Relaxed crystal structures

Bi(SO3)F (P21/m), relaxed in r2SCAN+rVV10:
{"group": "P2_1/m", "cell": {"a": 4.425, "b": 7.005, "c": 6.372, "beta": 83.53}, "sites": [["Bi", "2e", 0.1184, 0.25, 0.1486], ["S", "2e", 0.8331, 0.25, 0.6747], ["O", "2e", 0.0993, 0.25, 0.4993], ["O", "4f", 0.091, 0.5828, 0.1798], ["F", "2e", 0.635, 0.25, 0.2263]]}

Ga(SO4)F (C2/c), relaxed in r2SCAN+rVV10:
{"group": "C2/c", "cell": {"a": 6.613, "b": 7.71, "c": 6.988, "beta": 116.71}, "sites": [["Ga", "4b", 0, 0.5, 0], ["S", "4e", 0, 0.1669, 0.25], ["O", "8f", 0.1797, 0.0559, 0.4057], ["O", "8f", 0.0971, 0.2755, 0.1373], ["F", "4e", 0, 0.5921, 0.25]]}

Tl(SO4)F (C2/c), relaxed in r2SCAN+rVV10:
{"group": "C2/c", "cell": {"a": 7.339, "b": 7.851, "c": 7.842, "beta": 120.18}, "sites": [["Tl", "4b", 0, 0.5, 0], ["S", "4e", 0, 0.1548, 0.25], ["O", "8f", 0.1599, 0.0476, 0.4103], ["O", "8f", 0.1109, 0.2615, 0.1738], ["F", "4e", 0, 0.617, 0.25]]}

Sn(SO4)F2 (P21/c), relaxed in r2SCAN+rVV10:
{"group": "P2_1/n", "cell": {"a": 5.278, "b": 9.739, "c": 8.435, "beta": 87.76}, "sites": [["Sn", "4e", 0.3944, 0.3222, 0.3065], ["S", "4e", 0.9161, 0.1408, 0.1927], ["O", "4e", 0.1555, 0.1532, 0.2766], ["O", "4e", 0.9317, 0.2248, 0.0459], ["O", "4e", 0.7017, 0.1877, 0.2957], ["O", "4e", 0.8781, 0.9949, 0.1541], ["F", "4e", 0.0964, 0.4247, 0.3598], ["F", "4e", 0.4342, 0.3516, 0.0844]]}

Pb(SO4)F2 (P21/c), relaxed in r2SCAN+rVV10:
{"group": "P2_1/n", "cell": {"a": 5.243, "b": 9.981, "c": 8.762, "beta": 65.94}, "sites": [["Pb", "4e", 0.3179, 0.278, 0.3914], ["S", "4e", 0.896, 0.0968, 0.2366], ["O", "4e", 0.0866, 0.1088, 0.3195], ["O", "4e", 0.9608, 0.1988, 0.1041], ["O", "4e", 0.5962, 0.1153, 0.3631], ["O", "4e", 0.9018, 0.9607, 0.1722], ["F", "4e", 0.0203, 0.4007, 0.3923], ["F", "4e", 0.4852, 0.2936, 0.1206]]}

Sn(SO4)F2 (P21/c), relaxed in r2SCAN+rVV10:
{"group": "P2_1/n", "cell": {"a": 5.201, "b": 9.46, "c": 8.549, "beta": 64.28}, "sites": [["Sn", "4e", 0.2938, 0.2901, 0.3771], ["S", "4e", 0.8427, 0.0869, 0.2523], ["O", "4e", 0.017, 0.1373, 0.3357], ["O", "4e", 0.9325, 0.1502, 0.0798], ["O", "4e", 0.5346, 0.1203, 0.3687], ["O", "4e", 0.8521, 0.9311, 0.2446], ["F", "4e", 0.0672, 0.4374, 0.3545], ["F", "4e", 0.4605, 0.256, 0.1093]]}

Sb(SO4)F3 (P213), relaxed in r2SCAN+rVV10:
{"group": "P2_13", "cell": {"a": 7.93}, "sites": [["Sb", "4a", 0.0057, 0.0057, 0.0057], ["S", "4a", 0.6359, 0.6359, 0.6359], ["O", "4a", 0.5331, 0.5331, 0.5331], ["O", "12b", 0.9328, 0.1889, 0.1685], ["F", "12b", 0.0956, 0.8461, 0.8606]]}

PbSO3F4 (P213), relaxed in r2SCAN:
{"group": "P2_13", "cell": {"a": 8.123}, "sites": [["Pb", "4a", 0.9736, 0.9736, 0.9736], ["S", "4a", 0.6601, 0.6601, 0.6601], ["F", "4a", 0.5512, 0.5512, 0.5512], ["O", "12b", 0.9194, 0.1797, 0.1627], ["F", "12b", 0.0757, 0.8514, 0.7863]]}

PbSn3(SO4)4F8 (P1), relaxed in r2SCAN+rVV10:
{"group": "P1", "cell": {"a": 5.239, "b": 9.474, "c": 8.654, "alpha": 90.09, "beta": 63.95, "gamma": 89.86}, "sites": [["Pb", "1a", 0.2916, 0.2928, 0.382], ["Sn", "1a", 0.2111, 0.7916, 0.1223], ["Sn", "1a", 0.7071, 0.7106, 0.623], ["Sn", "1a", 0.7908, 0.2099, 0.8796], ["S", "1a", 0.8342, 0.0828, 0.2526], ["S", "1a", 0.6635, 0.5917, 0.2463], ["S", "1a", 0.157, 0.912, 0.7494], ["S", "1a", 0.3436, 0.4141, 0.7561], ["O", "1a", -0.0036, 0.1336, 0.3406], ["O", "1a", 0.4893, 0.6451, 0.1664], ["O", "1a", 0.9851, 0.8593, 0.6676], ["O", "1a", 0.5129, 0.3703, 0.8433], ["O", "1a", 0.9214, 0.1501, 0.0845], ["O", "1a", 0.573, 0.6504, 0.4191], ["O", "1a", 0.0716, 0.8495, 0.9196], ["O", "1a", 0.4439, 0.3445, 0.5869], ["O", "1a", 0.5202, 0.1071, 0.369], ["O", "1a", 0.9706, 0.6246, 0.1304], ["O", "1a", 0.4656, 0.8796, 0.6326], ["O", "1a", 0.0361, 0.3794, 0.8682], ["O", "1a", 0.8511, 0.9273, 0.2389], ["O", "1a", 0.659, 0.436, 0.2466], ["O", "1a", 0.1435, 0.0676, 0.7572], ["O", "1a", 0.3504, 0.5695, 0.7406], ["F", "1a", 0.059, 0.443, 0.3487], ["F", "1a", 0.4323, 0.9418, 0.1397], ["F", "1a", 0.934, 0.561, 0.6389], ["F", "1a", 0.5667, 0.0642, 0.8522], ["F", "1a", 0.4567, 0.2528, 0.1047], ["F", "1a", 0.037, 0.7605, 0.3916], ["F", "1a", 0.5386, 0.7402, 0.8904], ["F", "1a", 0.9389, 0.2443, 0.6202]]}

Tl3In(SO4)4F4 (P-1), relaxed in r2SCAN+rVV10:
{"group": "P-1", "cell": {"a": 7.349, "b": 7.717, "c": 7.801, "alpha": 92.26, "beta": 120.4, "gamma": 92.24}, "sites": [["In", "1g", 0, 0.5, 0.5], ["Tl", "1c", 0, 0.5, 0], ["Tl", "1d", 0.5, 0, 0], ["Tl", "1f", 0.5, 0, 0.5], ["S", "2i", 0.0171, 0.1487, 0.2307], ["S", "2i", 0.5209, 0.6431, 0.235], ["O", "2i", 0.1493, 0.0041, 0.3299], ["O", "2i", 0.8209, 0.0755, 0.051], ["O", "2i", 0.6632, 0.5044, 0.3337], ["O", "2i", 0.3273, 0.5656, 0.0556], ["O", "2i", 0.1337, 0.2669, 0.167], ["O", "2i", 0.9654, 0.2417, 0.3677], ["O", "2i", 0.6321, 0.7702, 0.1748], ["O", "2i", 0.4628, 0.7268, 0.373], ["F", "2i", 0.0348, 0.6075, 0.2791], ["F", "2i", 0.5412, 0.1182, 0.2749]]}

TlGa(SO4)2F2 (P21/c), relaxed in r2SCAN+rVV10:
{"group": "P2_1/n", "cell": {"a": 7.013, "b": 7.747, "c": 7.445, "beta": 118.95}, "sites": [["Tl", "2c", 0, 0.5, 0], ["Ga", "2b", 0, 0.5, 0.5], ["S", "4e", 0.9864, 0.1605, 0.2545], ["O", "4e", 0.1464, 0.0433, 0.4107], ["O", "4e", 0.8065, 0.0606, 0.093], ["O", "4e", 0.1029, 0.254, 0.1606], ["O", "4e", 0.8967, 0.2822, 0.3469], ["F", "4e", 0, 0.6052, 0.2752]]}

Sn(SO4)F2 (P21/c), relaxed in r2SCAN:
{"group": "P2_1/n", "cell": {"a": 5.531, "b": 8.55, "c": 10.412, "beta": 54.64}, "sites": [["Sn", "4e", 0.304, 0.4174, 0.3366], ["S", "4e", 0.9001, 0.2665, 0.2461], ["O", "4e", 1.0095, 0.2585, 0.3502], ["O", "4e", 1.007, 0.3974, 0.144], ["O", "4e", 0.5643, 0.265, 0.3582], ["O", "4e", 0.9839, 0.1129, 0.16], ["F", "4e", -0.0503, 0.5774, 0.4202], ["F", "4e", 0.5273, 0.4153, 0.1146]]}

SbO(SO4)F (P21/c), relaxed in r2SCAN+rVV10:
{"group": "P2_1/n", "cell": {"a": 5.433, "b": 9.355, "c": 9.057, "beta": 53.42}, "sites": [["Sb", "4e", 0.3301, 0.2595, 0.2982], ["S", "4e", 0.8893, 0.0753, 0.2471], ["O", "4e", -0.0055, 0.1174, 0.3633], ["O", "4e", 1.079, 0.129, 0.0659], ["O", "4e", 0.5591, 0.1239, 0.3566], ["O", "4e", 0.8588, 0.9151, 0.2633], ["F", "4e", 0.1349, 0.3934, 0.2467], ["O", "4e", 0.5951, 0.1882, 0.0518]]}

SbO(SO4)F (P21/c), relaxed in r2SCAN+rVV10:
{"group": "P2_1/n", "cell": {"a": 5.377, "b": 8.461, "c": 10.242, "beta": 56.19}, "sites": [["Sb", "4e", 0.2562, 0.4344, 0.3512], ["S", "4e", 0.8841, 0.2654, 0.2247], ["O", "4e", -0.0104, 0.2732, 0.3347], ["O", "4e", 0.9991, 0.3847, 0.109], ["O", "4e", 0.5433, 0.267, 0.3335], ["O", "4e", 0.9532, 0.0998, 0.1595], ["O", "4e", 0.955, 0.6026, 0.4238], ["F", "4e", 0.4608, 0.4542, 0.1347]]}

SbO(SO4)F (P21/c), relaxed in r2SCAN+rVV10:
{"group": "P2_1/c", "cell": {"a": 8.079, "b": 7.579, "c": 6.963, "beta": 97.38}, "sites": [["Sb", "4e", 0.7932, 0.249, 0.0648], ["S", "4e", 0.8124, 0.8946, 0.3191], ["O", "4e", 0.8071, 0.3528, 0.3164], ["O", "4e", 0.9616, 0.8213, 0.4467], ["O", "4e", 0.7051, 0.763, 0.2317], ["O", "4e", 0.884, 0.0152, 0.1766], ["O", "4e", 0.724, 0.0119, 0.45], ["F", "4e", 0.5723, 0.1792, 0.0665]]}
